Relaxed structures from a DFT study of As on Ga's site at the As core of the 30° Shockley partial in GaAs (F-43m)

They can include metastable forms and reference structures, such as a clean host or a free molecule. Learned potentials proposed many of the starting structures, and made any amorphous part.

The host after the guest has left (288 As and 288 Ga atoms), relaxed in r2SCAN:
576
Lattice="21.4436 -19.6645 0.9696 20.3312 19.6645 -0.8532 0 0 16.0337" pbc="T T T"
As 12.497 9.416 -0.357
Ga 28.73 10.192 -0.301
As 17.197 6.135 -0.186
As 24.151 6.114 -0.154
Ga 19.518 6.94 -0.153
Ga 26.457 6.925 -0.208
As 19.49 9.393 -0.163
As 26.428 9.374 -0.212
Ga 14.832 10.222 -0.231
Ga 21.806 10.201 -0.157
As 14.859 12.682 -0.201
Ga 24.216 3.663 -0.101
As 21.807 12.656 -0.118
Ga 17.191 13.491 -0.125
Ga 24.118 13.464 -0.147
As 24.142 15.919 -0.068
As 17.257 15.948 -0.034
Ga 19.588 16.779 -0.001
Ga 12.989 -2.925 0.234
Ga 26.852 -2.858 0.235
As 29.294 -6.925 0.407
Ga 10.736 -6.324 0.43
As 10.764 -3.915 0.404
As 31.645 -3.578 0.398
Ga 31.624 -6.058 0.499
As 8.405 -7.046 0.57
Ga 6.108 -2.927 0.712
Ga 34.004 -2.801 0.867
As 6.145 -0.455 0.897
Ga 3.923 0.441 1.018
As 41.251 -0.425 1.163
Ga 38.954 0.415 1.2
As 4.237 2.882 1.236
As 34.173 -0.361 1.287
Ga 6.597 3.683 1.341
As 6.648 6.14 1.411
Ga 34.493 3.751 1.51
As 34.526 6.194 1.536
Ga 8.988 6.945 1.565
Ga 11.331 10.264 1.62
As 9.626 -0.656 1.687
As 11.432 2.819 1.677
As 32.194 2.992 1.676
As 13.693 6.139 1.719
Ga 29.91 6.982 1.668
As 29.894 9.418 1.687
Ga 13.747 3.682 1.785
Ga 27.677 3.67 1.849
As 27.621 6.124 1.788
Ga 16.021 6.951 1.802
As 16.005 9.408 1.786
As 22.96 9.379 1.842
Ga 18.331 10.216 1.839
Ga 25.27 10.185 1.802
As 25.266 12.634 1.834
As 25.378 2.849 1.908
As 18.43 2.856 1.901
Ga 20.742 3.667 1.914
As 20.679 6.119 1.859
Ga 22.992 6.927 1.851
As 18.346 12.673 1.879
Ga 20.668 13.487 1.899
As 23.205 -0.423 2.044
As 30.041 -0.407 1.953
Ga 11.791 0.398 1.973
Ga 18.577 0.407 2.042
Ga 25.508 0.398 2.007
As 20.724 15.946 1.99
Ga 23.046 16.767 1.97
As 16.285 -0.418 2.061
As 18.742 -16.785 2.226
Ga 21.056 -15.959 2.207
As 21.032 -3.686 2.18
Ga 16.404 -2.872 2.184
Ga 23.346 -2.873 2.188
As 21.115 -13.504 2.274
Ga 16.499 -12.666 2.316
Ga 23.439 -12.692 2.299
As 16.499 -10.216 2.33
As 23.454 -10.234 2.309
Ga 18.808 -9.404 2.292
As 18.781 -6.951 2.264
As 25.767 -6.966 2.32
Ga 14.157 -6.168 2.32
Ga 21.094 -6.139 2.256
As 14.116 -3.714 2.256
As 28.047 -3.677 2.284
Ga 9.577 -3.051 2.341
Ga 30.369 -2.819 2.322
Ga 11.881 -9.465 2.442
Ga 25.782 -9.427 2.368
As 11.872 -7.031 2.447
Ga 28.09 -6.132 2.384
Ga 32.172 0.652 2.379
As 30.451 -10.246 2.491
As 32.795 -6.925 2.538
Ga 7.249 -6.26 2.586
As 7.282 -3.831 2.619
Ga 7.588 0.375 2.685
Ga 35.138 -6.144 2.762
As 35.195 -3.687 2.849
Ga 37.552 -2.887 2.95
As 2.948 -0.441 3.069
Ga 0.623 0.414 3.101
As 37.796 -0.434 3.171
Ga 35.512 0.372 3.257
As 7.831 2.781 3.305
As 35.623 2.861 3.466
Ga 10.179 3.616 3.604
As 10.169 6.094 3.593
Ga 33.378 6.996 3.562
Ga 31.085 3.843 3.69
As 31.052 6.257 3.679
Ga 12.498 6.945 3.696
As 12.499 9.418 3.65
Ga 28.735 10.205 3.712
As 14.924 2.862 3.832
As 28.841 2.858 3.841
As 17.192 6.13 3.822
Ga 26.463 6.935 3.798
As 19.492 9.393 3.844
As 26.429 9.384 3.796
Ga 14.832 10.227 3.778
As 14.853 12.689 3.809
As 21.908 2.848 3.93
Ga 17.25 3.676 3.884
Ga 24.213 3.662 3.907
As 24.155 6.115 3.853
Ga 19.514 6.938 3.856
Ga 21.811 10.204 3.851
As 21.823 12.663 3.888
Ga 17.186 13.491 3.887
Ga 24.139 13.476 3.859
As 24.2 15.939 3.933
Ga 15.082 0.418 4.029
Ga 22.04 0.397 4.039
Ga 28.909 0.378 3.978
As 17.245 15.947 3.984
Ga 19.576 16.772 4.01
As 12.779 -0.447 4.053
As 19.738 -0.417 4.057
As 26.621 -0.424 4.054
As 22.22 -16.788 4.205
Ga 17.586 -15.96 4.244
Ga 24.557 -15.976 4.232
As 17.56 -3.686 4.197
As 24.524 -3.694 4.218
Ga 12.928 -2.904 4.241
Ga 19.864 -2.869 4.173
As 17.643 -13.502 4.305
As 24.609 -13.518 4.309
Ga 19.954 -12.683 4.28
As 19.965 -10.226 4.296
Ga 15.343 -9.407 4.345
Ga 22.283 -9.413 4.303
As 15.316 -6.958 4.325
As 22.262 -6.958 4.271
Ga 17.62 -6.139 4.268
Ga 24.584 -6.147 4.302
Ga 26.843 -2.867 4.253
Ga 26.953 -12.735 4.403
As 26.965 -10.258 4.387
As 13.042 -10.231 4.435
As 29.298 -6.932 4.414
Ga 10.684 -6.196 4.433
As 10.648 -3.744 4.41
As 31.659 -3.58 4.401
Ga 29.288 -9.406 4.473
Ga 31.629 -6.062 4.504
As 8.385 -7.017 4.594
Ga 6.216 -2.988 4.659
As 6.744 -0.578 4.76
Ga 34.042 -2.841 4.859
Ga 32.254 0.647 4.864
Ga 4.231 0.397 5.082
As 41.181 -0.428 5.161
Ga 38.886 0.419 5.219
As 34.38 -0.428 5.283
As 4.324 2.848 5.263
Ga 6.705 3.534 5.392
As 6.698 6.043 5.44
Ga 34.513 3.755 5.488
As 34.536 6.196 5.543
As 32.231 2.972 5.639
Ga 9.006 6.932 5.577
Ga 11.333 10.264 5.628
As 11.361 2.849 5.698
As 13.678 6.128 5.73
Ga 29.904 7 5.709
As 29.888 9.436 5.711
Ga 13.717 3.664 5.801
Ga 27.668 3.678 5.827
As 27.617 6.133 5.798
Ga 16.011 6.94 5.81
As 16.002 9.4 5.792
Ga 18.329 10.208 5.846
Ga 25.262 10.175 5.813
As 30.239 -0.352 5.947
Ga 11.456 0.41 5.915
As 18.422 2.856 5.91
As 25.371 2.851 5.917
Ga 20.738 3.663 5.923
As 20.675 6.115 5.867
Ga 22.988 6.922 5.857
As 22.953 9.373 5.852
As 25.242 12.619 5.852
As 18.349 12.665 5.883
Ga 20.671 13.482 5.902
As 9.026 -0.601 6.004
As 16.243 -0.415 6.044
Ga 18.55 0.407 6.036
Ga 25.473 0.398 6.044
As 20.734 15.939 5.985
Ga 23.056 16.764 5.968
As 23.181 -0.426 6.068
As 18.734 -16.783 6.232
Ga 21.054 -15.958 6.211
As 21.028 -3.688 6.194
Ga 16.381 -2.867 6.183
Ga 23.341 -2.876 6.2
As 21.113 -13.502 6.276
Ga 16.505 -12.663 6.322
Ga 23.435 -12.684 6.297
As 16.501 -10.213 6.342
As 23.457 -10.227 6.31
Ga 18.81 -9.402 6.303
As 25.777 -6.955 6.32
As 18.78 -6.95 6.277
Ga 14.142 -6.147 6.325
Ga 21.093 -6.14 6.266
As 14.086 -3.693 6.253
As 28.072 -3.659 6.288
Ga 30.399 -2.783 6.32
Ga 11.868 -9.425 6.442
Ga 25.786 -9.415 6.362
As 11.843 -6.979 6.431
Ga 28.104 -6.12 6.388
Ga 9.424 -2.989 6.424
As 30.456 -10.256 6.499
As 32.793 -6.925 6.549
Ga 7.208 -6.251 6.627
As 7.175 -3.823 6.715
Ga 35.134 -6.141 6.78
As 35.181 -3.683 6.882
Ga 37.534 -2.874 6.966
As 2.921 -0.436 6.979
Ga 0.616 0.424 7.017
As 37.719 -0.415 7.213
Ga 35.42 0.447 7.338
As 7.895 2.803 7.518
As 35.609 2.905 7.482
As 10.193 6.136 7.622
Ga 33.371 6.997 7.564
Ga 10.2 3.676 7.685
Ga 31.087 3.723 7.676
As 31.072 6.175 7.675
Ga 12.515 6.969 7.714
As 12.509 9.435 7.661
Ga 28.724 10.223 7.726
As 14.907 2.862 7.842
As 28.813 2.882 7.838
As 17.184 6.127 7.832
Ga 26.457 6.932 7.811
As 26.427 9.383 7.807
Ga 14.842 10.232 7.786
As 14.864 12.69 7.814
Ga 28.996 0.438 7.912
As 21.905 2.847 7.94
Ga 17.236 3.671 7.891
Ga 24.213 3.665 7.916
As 24.15 6.116 7.864
Ga 19.508 6.933 7.865
As 19.485 9.388 7.856
Ga 21.802 10.198 7.862
As 21.804 12.653 7.902
Ga 17.196 13.495 7.889
Ga 24.115 13.463 7.875
As 12.667 -0.421 7.999
As 26.694 -0.412 8.03
Ga 8.175 0.377 8.016
Ga 15.004 0.409 7.986
As 17.262 15.95 7.977
As 24.135 15.918 7.964
Ga 19.594 16.78 8.008
As 19.701 -0.418 8.062
Ga 22.008 0.396 8.053
As 22.223 -16.783 8.195
Ga 24.559 -15.965 8.229
As 17.538 -3.68 8.202
As 24.536 -3.688 8.221
Ga 12.898 -2.866 8.233
Ga 19.846 -2.869 8.179
Ga 17.589 -15.956 8.255
As 17.645 -13.499 8.312
As 24.609 -13.508 8.292
Ga 19.956 -12.682 8.285
As 19.971 -10.226 8.301
Ga 22.288 -9.411 8.307
As 15.3 -6.951 8.328
As 22.27 -6.956 8.276
Ga 17.607 -6.134 8.274
Ga 24.592 -6.143 8.304
Ga 26.856 -2.859 8.252
Ga 26.95 -12.714 8.367
As 13.025 -10.216 8.436
As 26.964 -10.244 8.373
Ga 15.333 -9.403 8.35
As 29.297 -6.932 8.422
Ga 10.674 -6.18 8.442
As 10.632 -3.733 8.406
As 31.646 -3.58 8.413
Ga 29.291 -9.406 8.476
Ga 31.626 -6.061 8.514
As 8.38 -7.006 8.608
Ga 6.091 -2.902 8.771
Ga 34.005 -2.804 8.881
Ga 3.953 0.46 9.033
As 6.169 -0.452 9.083
As 41.244 -0.421 9.135
Ga 38.95 0.415 9.186
As 34.174 -0.364 9.301
As 4.259 2.9 9.271
Ga 6.623 3.717 9.398
As 6.652 6.167 9.439
Ga 34.494 3.748 9.522
As 34.53 6.191 9.547
Ga 8.998 6.952 9.594
Ga 11.336 10.269 9.64
As 11.432 2.857 9.732
As 32.196 2.989 9.69
As 13.696 6.152 9.746
Ga 29.911 6.991 9.684
As 29.891 9.431 9.703
Ga 13.743 3.698 9.827
As 27.623 6.13 9.805
Ga 16.022 6.955 9.825
As 16.005 9.411 9.804
Ga 25.269 10.193 9.822
As 18.413 2.855 9.916
As 25.379 2.851 9.923
Ga 20.732 3.662 9.93
Ga 27.678 3.674 9.865
As 20.674 6.116 9.876
Ga 22.988 6.927 9.868
As 22.959 9.381 9.861
Ga 18.329 10.216 9.858
As 25.26 12.644 9.86
As 18.342 12.672 9.897
Ga 20.661 13.487 9.917
As 16.173 -0.408 10.04
As 30.045 -0.407 9.97
Ga 18.501 0.404 10.035
Ga 25.511 0.399 10.02
As 20.709 15.944 10.008
Ga 23.022 16.78 9.992
As 9.402 -0.433 10.07
As 23.208 -0.424 10.053
Ga 11.645 0.428 10.068
As 18.744 -16.786 10.233
Ga 21.057 -15.957 10.211
As 21.032 -3.686 10.191
Ga 16.358 -2.857 10.189
Ga 23.346 -2.874 10.201
As 21.118 -13.502 10.279
Ga 16.502 -12.666 10.328
Ga 23.439 -12.687 10.298
As 16.502 -10.216 10.34
As 23.456 -10.23 10.314
Ga 18.811 -9.404 10.304
As 18.783 -6.951 10.275
As 25.77 -6.961 10.326
Ga 14.129 -6.133 10.329
Ga 21.096 -6.139 10.267
As 14.057 -3.676 10.252
As 28.051 -3.677 10.3
Ga 30.374 -2.819 10.339
Ga 25.782 -9.419 10.362
Ga 28.094 -6.132 10.398
Ga 9.473 -2.871 10.398
Ga 32.176 0.65 10.395
As 30.457 -10.239 10.514
Ga 11.861 -9.405 10.452
As 11.827 -6.949 10.45
As 32.798 -6.921 10.556
Ga 7.232 -6.209 10.637
As 7.232 -3.768 10.709
Ga 35.141 -6.141 10.778
As 35.197 -3.685 10.865
Ga 37.554 -2.884 10.961
As 2.842 -0.417 11.029
Ga 0.559 0.423 11.078
Ga 7.382 0.416 11.12
As 37.804 -0.432 11.175
Ga 35.519 0.37 11.265
As 7.76 2.852 11.411
As 35.625 2.859 11.476
As 10.161 6.086 11.631
Ga 33.379 7 11.564
Ga 10.149 3.599 11.66
Ga 31.089 3.841 11.703
As 31.055 6.255 11.689
Ga 12.491 6.943 11.724
As 12.496 9.417 11.672
Ga 28.738 10.212 11.729
As 17.192 6.129 11.843
Ga 26.464 6.939 11.815
As 26.432 9.389 11.813
Ga 14.829 10.227 11.797
As 14.849 12.689 11.828
As 21.908 2.848 11.943
As 14.928 2.861 11.859
As 28.843 2.858 11.856
Ga 17.25 3.675 11.908
Ga 24.213 3.663 11.921
As 24.157 6.117 11.869
Ga 19.513 6.937 11.875
As 19.49 9.392 11.863
Ga 21.806 10.203 11.87
As 21.811 12.659 11.908
Ga 17.181 13.492 11.904
Ga 24.122 13.476 11.881
As 19.724 -0.418 12.035
Ga 22.031 0.396 12.036
Ga 28.912 0.379 11.994
As 17.236 15.948 12.001
As 24.158 15.934 11.966
Ga 19.562 16.778 12.027
As 12.73 -0.424 12.141
As 26.624 -0.423 12.067
Ga 15.043 0.411 12.065
As 22.194 -16.779 12.213
Ga 24.522 -15.945 12.238
As 17.549 -3.683 12.19
As 24.526 -3.694 12.23
Ga 19.855 -2.868 12.177
Ga 17.587 -15.961 12.253
As 17.646 -13.502 12.315
As 24.593 -13.49 12.313
Ga 19.957 -12.682 12.289
As 19.968 -10.226 12.307
Ga 15.344 -9.403 12.35
Ga 22.285 -9.412 12.313
As 15.312 -6.953 12.318
As 22.264 -6.957 12.283
Ga 17.617 -6.136 12.273
Ga 24.586 -6.147 12.313
Ga 12.915 -2.873 12.27
Ga 26.845 -2.866 12.267
Ga 26.922 -12.668 12.393
As 13.042 -10.224 12.422
As 26.955 -10.21 12.391
As 29.301 -6.922 12.431
As 10.609 -3.646 12.444
As 31.664 -3.574 12.419
Ga 29.29 -9.393 12.489
Ga 10.662 -6.124 12.466
Ga 31.633 -6.056 12.521
As 8.387 -7.008 12.614
Ga 6.14 -2.929 12.763
Ga 34.047 -2.837 12.876
Ga 32.263 0.647 12.881
As 6.277 -0.47 13.046
Ga 4.01 0.429 13.046
As 41.161 -0.422 13.174
Ga 38.875 0.419 13.235
As 34.393 -0.425 13.299
As 4.237 2.885 13.27
Ga 6.579 3.716 13.374
As 6.642 6.167 13.439
Ga 34.517 3.755 13.499
As 34.538 6.196 13.548
Ga 8.988 6.947 13.595
Ga 11.331 10.269 13.648
As 11.384 2.796 13.735
As 32.234 2.973 13.654
Ga 29.907 6.989 13.72
As 29.896 9.422 13.717
Ga 13.722 3.658 13.826
Ga 27.668 3.675 13.842
As 13.678 6.121 13.753
As 27.617 6.13 13.812
Ga 16.01 6.94 13.83
As 15.999 9.399 13.809
Ga 25.27 10.186 13.83
As 25.371 2.849 13.932
As 18.438 2.857 13.925
Ga 20.748 3.668 13.939
As 20.682 6.12 13.884
Ga 22.994 6.928 13.873
As 22.96 9.38 13.868
Ga 18.326 10.208 13.864
As 25.257 12.635 13.867
As 18.342 12.664 13.901
Ga 20.661 13.482 13.921
As 16.302 -0.42 14.033
As 30.242 -0.349 13.964
Ga 18.59 0.407 14.032
As 20.71 15.938 14.007
Ga 23.021 16.774 13.991
As 23.175 -0.428 14.072
Ga 25.469 0.396 14.053
As 18.722 -16.782 14.248
Ga 21.037 -15.951 14.224
As 14.111 -3.711 14.247
As 21.025 -3.688 14.2
Ga 16.401 -2.872 14.192
Ga 23.339 -2.878 14.211
Ga 11.62 0.381 14.21
As 21.107 -13.496 14.292
Ga 16.509 -12.664 14.334
Ga 23.426 -12.673 14.313
As 16.503 -10.214 14.349
As 23.452 -10.217 14.328
Ga 18.812 -9.404 14.315
As 18.78 -6.95 14.284
As 25.774 -6.943 14.339
Ga 14.157 -6.162 14.331
Ga 21.093 -6.141 14.278
As 28.072 -3.654 14.305
Ga 30.401 -2.78 14.337
Ga 11.877 -9.447 14.435
Ga 25.778 -9.4 14.382
As 11.863 -7.006 14.409
Ga 28.103 -6.113 14.406
As 30.453 -10.243 14.52
As 32.793 -6.921 14.568
Ga 7.23 -6.236 14.643
Ga 9.523 -3.019 14.579
As 7.231 -3.8 14.728
Ga 35.134 -6.139 14.799
As 35.181 -3.681 14.903
Ga 37.533 -2.871 14.987
As 2.829 -0.423 15.013
Ga 7.347 0.439 15.044
Ga 0.559 0.425 15.059
As 9.52 -0.628 15.21
As 37.729 -0.412 15.243
Ga 35.427 0.45 15.363
As 7.76 2.857 15.373
As 35.607 2.909 15.501
As 10.158 6.091 15.632
Ga 33.376 6.985 15.574
Ga 10.154 3.611 15.659
Ga 31.088 3.719 15.692
As 31.073 6.17 15.69
Ga 12.491 6.943 15.727
Ga 28.992 0.436 15.928
As 14.949 2.857 15.856
As 28.812 2.88 15.855
Ga 17.262 3.684 15.907
As 26.687 -0.412 16.045
Ga 15.216 0.416 16.039
As 21.911 2.846 15.957
As 12.976 -0.463 16.083
As 19.723 -0.419 16.074
Ga 22.022 0.394 16.066
As 22.19 -16.78 16.217
Ga 24.516 -15.948 16.241
As 17.554 -3.687 16.213
As 24.531 -3.688 16.24
Ga 19.858 -2.87 16.194
Ga 17.588 -15.955 16.276
As 17.643 -13.497 16.332
As 24.59 -13.494 16.318
Ga 19.956 -12.681 16.308
As 19.969 -10.224 16.321
Ga 22.287 -9.411 16.331
As 15.311 -6.964 16.338
As 22.266 -6.955 16.296
Ga 17.616 -6.141 16.288
Ga 24.589 -6.143 16.328
Ga 26.921 -12.68 16.402
As 13.032 -10.233 16.439
As 26.952 -10.22 16.402
Ga 15.339 -9.415 16.363
Ga 29.285 -9.397 16.496
